Relaxed surfaces of Zr4AlGe7 (I-4m2)

Miller indices refer to the conventional cell with roughly a = 3.9 Å, c = 29.9 Å. A slab's termination, or an adsorbate's site, needn't be the most stable one. Unless it was free, the lattice is the bulk crystal's, which may come from another functional.

A (116) slab with H added as an adsorbate (4 Al, 28 Ge, 1 H and 16 Zr atoms), relaxed in r2SCAN with the first 24 atoms held:
49
Lattice="5.3763 0 0 0 17.0851 0 0 0 22.4996" pbc="T T F"
Ge 5.34 0.257 6.029
Ge 1.303 8.902 6.132
Ge 2.952 11.998 6.327
Ge 1.37 15.325 6.345
Ge 3.971 3.461 6.44
Al 0.243 11.647 6.437
Zr 4.057 14.677 6.408
Ge 1.332 3.432 6.478
Ge 5.336 6.765 6.461
Zr 2.631 6.052 6.565
Zr 2.664 0.867 6.685
Zr 3.969 9.271 6.692
Zr 1.324 13.366 8.523
Ge 2.707 15.984 8.609
Zr 5.348 4.791 8.688
Al 2.653 10.758 8.73
Ge 1.341 2.222 8.798
Ge 4.012 2.233 8.783
Ge 4.009 7.534 8.775
Ge 5.336 10.673 8.843
Zr 1.295 8.132 8.936
Ge 4.005 13.688 8.856
Zr 0.04 16.731 8.864
Ge 2.65 5.362 9.131
Ge 5.334 14.841 10.865
Zr 2.722 3.485 11.133
Zr 3.977 12.081 11.063
Ge 1.326 0.892 11.214
Ge 4.029 0.911 11.212
Ge 1.339 6.512 11.168
Ge 2.647 9.524 11.192
Al 5.327 9.47 11.204
Ge 1.312 12.655 11.222
Zr 2.65 15.416 11.321
Ge 0.029 4.225 11.401
Zr 4.026 6.865 11.442
Zr 5.373 2.268 13.316
Zr 1.267 10.897 13.294
Zr 5.296 14.146 13.421
Ge 0.039 8.336 13.533
Ge 2.63 13.409 13.503
Ge 4.02 16.79 13.529
Ge 4.095 4.904 13.626
Ge 1.282 16.762 13.558
Zr 1.42 5.635 13.689
Al 2.707 8.282 13.675
Ge 3.967 11.214 13.851
Ge 2.654 2.915 13.962
H 2.436 6.987 14.824

A (116) slab with H added as an adsorbate (4 Al, 28 Ge, 1 H and 16 Zr atoms), relaxed in r2SCAN with the first 24 atoms held:
49
Lattice="5.3763 0 0 0 17.0851 0 0 0 22.4996" pbc="T T F"
Ge 5.34 0.257 6.029
Ge 1.303 8.902 6.132
Ge 2.952 11.998 6.327
Ge 1.37 15.325 6.345
Ge 3.971 3.461 6.44
Al 0.243 11.647 6.437
Zr 4.057 14.677 6.408
Ge 1.332 3.432 6.478
Ge 5.336 6.765 6.461
Zr 2.631 6.052 6.565
Zr 2.664 0.867 6.685
Zr 3.969 9.271 6.692
Zr 1.324 13.366 8.523
Ge 2.707 15.984 8.609
Zr 5.348 4.791 8.688
Al 2.653 10.758 8.73
Ge 1.341 2.222 8.798
Ge 4.012 2.233 8.783
Ge 4.009 7.534 8.775
Ge 5.336 10.673 8.843
Zr 1.295 8.132 8.936
Ge 4.005 13.688 8.856
Zr 0.04 16.731 8.864
Ge 2.65 5.362 9.131
Ge 5.364 14.848 10.867
Zr 2.704 3.488 11.132
Ge 1.291 6.459 11.101
Zr 4.01 12.066 11.07
Ge 1.321 0.898 11.222
Ge 4.028 0.914 11.195
Ge 2.691 9.537 11.182
Al 0.003 9.429 11.251
Ge 1.342 12.669 11.253
Zr 2.686 15.423 11.299
Ge 5.358 4.22 11.388
Zr 3.987 6.858 11.493
Zr 5.331 2.274 13.322
Zr 1.092 10.988 13.398
Ge 2.752 13.391 13.433
Al 2.586 8.349 13.54
Zr 0.049 14.194 13.458
Ge 4.031 16.799 13.512
Zr 1.317 5.532 13.578
Ge 1.313 16.792 13.554
Ge 4.016 4.909 13.687
Ge 0.025 8.236 13.692
Ge 3.789 10.851 13.722
Ge 2.622 2.895 13.97
H 0.171 12.456 14.486

A (116) slab with H added as an adsorbate (4 Al, 28 Ge, 1 H and 16 Zr atoms), relaxed in r2SCAN with the first 24 atoms held:
49
Lattice="5.3763 0 0 0 17.0851 0 0 0 22.4996" pbc="T T F"
Ge 5.34 0.257 6.029
Ge 1.303 8.902 6.132
Ge 2.952 11.998 6.327
Ge 1.37 15.325 6.345
Ge 3.971 3.461 6.44
Al 0.243 11.647 6.437
Zr 4.057 14.677 6.408
Ge 1.332 3.432 6.478
Ge 5.336 6.765 6.461
Zr 2.631 6.052 6.565
Zr 2.664 0.867 6.685
Zr 3.969 9.271 6.692
Zr 1.324 13.366 8.523
Ge 2.707 15.984 8.609
Zr 5.348 4.791 8.688
Al 2.653 10.758 8.73
Ge 1.341 2.222 8.798
Ge 4.012 2.233 8.783
Ge 4.009 7.534 8.775
Ge 5.336 10.673 8.843
Zr 1.295 8.132 8.936
Ge 4.005 13.688 8.856
Zr 0.04 16.731 8.864
Ge 2.65 5.362 9.131
Ge 5.356 14.848 10.866
Zr 2.736 3.486 11.139
Ge 1.313 6.46 11.098
Zr 3.991 12.093 11.052
Ge 1.337 0.901 11.222
Ge 4.043 0.903 11.213
Ge 2.634 9.53 11.191
Ge 1.334 12.676 11.219
Al 5.311 9.466 11.311
Zr 2.678 15.421 11.321
Ge 0.013 4.217 11.392
Zr 4.001 6.839 11.443
Zr 5.37 2.268 13.333
Zr 1.344 10.951 13.304
Zr 5.356 14.157 13.424
Ge 2.691 13.464 13.546
Ge 4.048 16.787 13.538
Zr 1.391 5.5 13.562
Al 2.923 8.491 13.609
Ge 1.314 16.768 13.563
Ge 4.079 4.907 13.685
Ge 0.304 8.145 13.695
Ge 4.05 11.356 13.849
Ge 2.674 2.873 13.979
H 4.397 8.358 14.77

A (116) slab (4 Al, 28 Ge and 16 Zr atoms), relaxed in r2SCAN with the first 24 atoms held:
48
Lattice="5.3763 0 0 0 17.0851 0 0 0 22.4996" pbc="T T F"
Ge 5.34 0.257 6.029
Ge 1.303 8.902 6.132
Ge 2.952 11.998 6.327
Ge 1.37 15.325 6.345
Ge 3.971 3.461 6.44
Al 0.243 11.647 6.437
Zr 4.057 14.677 6.408
Ge 1.332 3.432 6.478
Ge 5.336 6.765 6.461
Zr 2.631 6.052 6.565
Zr 2.664 0.867 6.685
Zr 3.969 9.271 6.692
Zr 1.324 13.366 8.523
Ge 2.707 15.984 8.609
Zr 5.348 4.791 8.688
Al 2.653 10.758 8.73
Ge 1.341 2.222 8.798
Ge 4.012 2.233 8.783
Ge 4.009 7.534 8.775
Ge 5.336 10.673 8.843
Zr 1.295 8.132 8.936
Ge 4.005 13.688 8.856
Zr 0.04 16.731 8.864
Ge 2.65 5.362 9.131
Ge 5.338 14.847 10.867
Zr 2.725 3.484 11.136
Ge 1.32 6.524 11.146
Zr 3.982 12.081 11.06
Ge 1.324 0.894 11.22
Ge 4.027 0.903 11.205
Ge 2.639 9.542 11.152
Ge 1.32 12.674 11.219
Al 5.332 9.454 11.266
Zr 2.658 15.418 11.312
Ge 0.016 4.23 11.386
Zr 4.014 6.851 11.483
Zr 5.35 2.269 13.315
Zr 1.279 10.94 13.296
Zr 5.315 14.149 13.429
Ge 2.646 13.442 13.543
Ge 4.019 16.782 13.527
Zr 1.357 5.525 13.591
Al 2.935 8.575 13.558
Ge 1.282 16.758 13.564
Ge 4.049 4.89 13.656
Ge 0.261 8.215 13.662
Ge 3.99 11.309 13.864
Ge 2.651 2.868 13.975

A (116) slab with OH added as an adsorbate (4 Al, 28 Ge, 1 H, 1 O and 16 Zr atoms), relaxed in r2SCAN with the first 24 atoms held:
50
Lattice="5.3763 0 0 0 17.0851 0 0 0 22.4996" pbc="T T F"
Ge 5.34 0.257 6.029
Ge 1.303 8.902 6.132
Ge 2.952 11.998 6.327
Ge 1.37 15.325 6.345
Ge 3.971 3.461 6.44
Al 0.243 11.647 6.437
Zr 4.057 14.677 6.408
Ge 1.332 3.432 6.478
Ge 5.336 6.765 6.461
Zr 2.631 6.052 6.565
Zr 2.664 0.867 6.685
Zr 3.969 9.271 6.692
Zr 1.324 13.366 8.523
Ge 2.707 15.984 8.609
Zr 5.348 4.791 8.688
Al 2.653 10.758 8.73
Ge 1.341 2.222 8.798
Ge 4.012 2.233 8.783
Ge 4.009 7.534 8.775
Ge 5.336 10.673 8.843
Zr 1.295 8.132 8.936
Ge 4.005 13.688 8.856
Zr 0.04 16.731 8.864
Ge 2.65 5.362 9.131
Ge 5.327 14.847 10.868
Zr 2.73 3.481 11.135
Zr 3.962 12.084 11.068
Ge 1.326 0.892 11.21
Ge 4.028 0.908 11.21
Ge 1.334 6.521 11.181
Ge 2.637 9.529 11.189
Al 5.318 9.485 11.186
Ge 1.299 12.663 11.219
Zr 2.646 15.418 11.321
Ge 0.043 4.235 11.399
Zr 4.015 6.88 11.454
Zr 0.004 2.264 13.307
Zr 1.245 10.915 13.29
Zr 5.281 14.151 13.424
Ge 0.069 8.332 13.47
Ge 2.615 13.41 13.519
Ge 4.019 16.792 13.536
Ge 4.135 4.87 13.593
Ge 1.282 16.764 13.556
Zr 1.446 5.657 13.718
Al 2.768 8.434 13.768
Ge 3.952 11.225 13.861
Ge 2.653 2.926 13.975
O 2.425 7.169 15.085
H 3.226 6.832 15.506

A (116) slab with OH added as an adsorbate (4 Al, 28 Ge, 1 H, 1 O and 16 Zr atoms), relaxed in r2SCAN with the first 24 atoms held:
50
Lattice="5.3763 0 0 0 17.0851 0 0 0 22.4996" pbc="T T F"
Ge 5.34 0.257 6.029
Ge 1.303 8.902 6.132
Ge 2.952 11.998 6.327
Ge 1.37 15.325 6.345
Ge 3.971 3.461 6.44
Al 0.243 11.647 6.437
Zr 4.057 14.677 6.408
Ge 1.332 3.432 6.478
Ge 5.336 6.765 6.461
Zr 2.631 6.052 6.565
Zr 2.664 0.867 6.685
Zr 3.969 9.271 6.692
Zr 1.324 13.366 8.523
Ge 2.707 15.984 8.609
Zr 5.348 4.791 8.688
Al 2.653 10.758 8.73
Ge 1.341 2.222 8.798
Ge 4.012 2.233 8.783
Ge 4.009 7.534 8.775
Ge 5.336 10.673 8.843
Zr 1.295 8.132 8.936
Ge 4.005 13.688 8.856
Zr 0.04 16.731 8.864
Ge 2.65 5.362 9.131
Ge 5.333 14.851 10.869
Zr 2.721 3.472 11.13
Ge 2.634 9.548 11.144
Zr 3.967 12.09 11.064
Ge 1.331 0.875 11.209
Ge 4.031 0.891 11.198
Ge 1.35 6.439 11.169
Al 5.331 9.486 11.211
Ge 1.306 12.682 11.215
Zr 2.653 15.415 11.302
Ge 0.019 4.204 11.405
Zr 4.039 6.872 11.504
Zr 5.372 2.242 13.302
Zr 1.252 10.955 13.292
Zr 5.295 14.15 13.43
Ge 0.208 8.31 13.528
Al 2.9 8.608 13.538
Ge 2.623 13.451 13.549
Ge 4.007 16.769 13.529
Ge 4.04 4.834 13.558
Ge 1.283 16.747 13.566
Ge 2.665 2.766 13.917
Zr 1.34 5.62 13.901
Ge 3.966 11.316 13.878
O 1.363 5.937 15.794
H 1.26 6.311 16.666
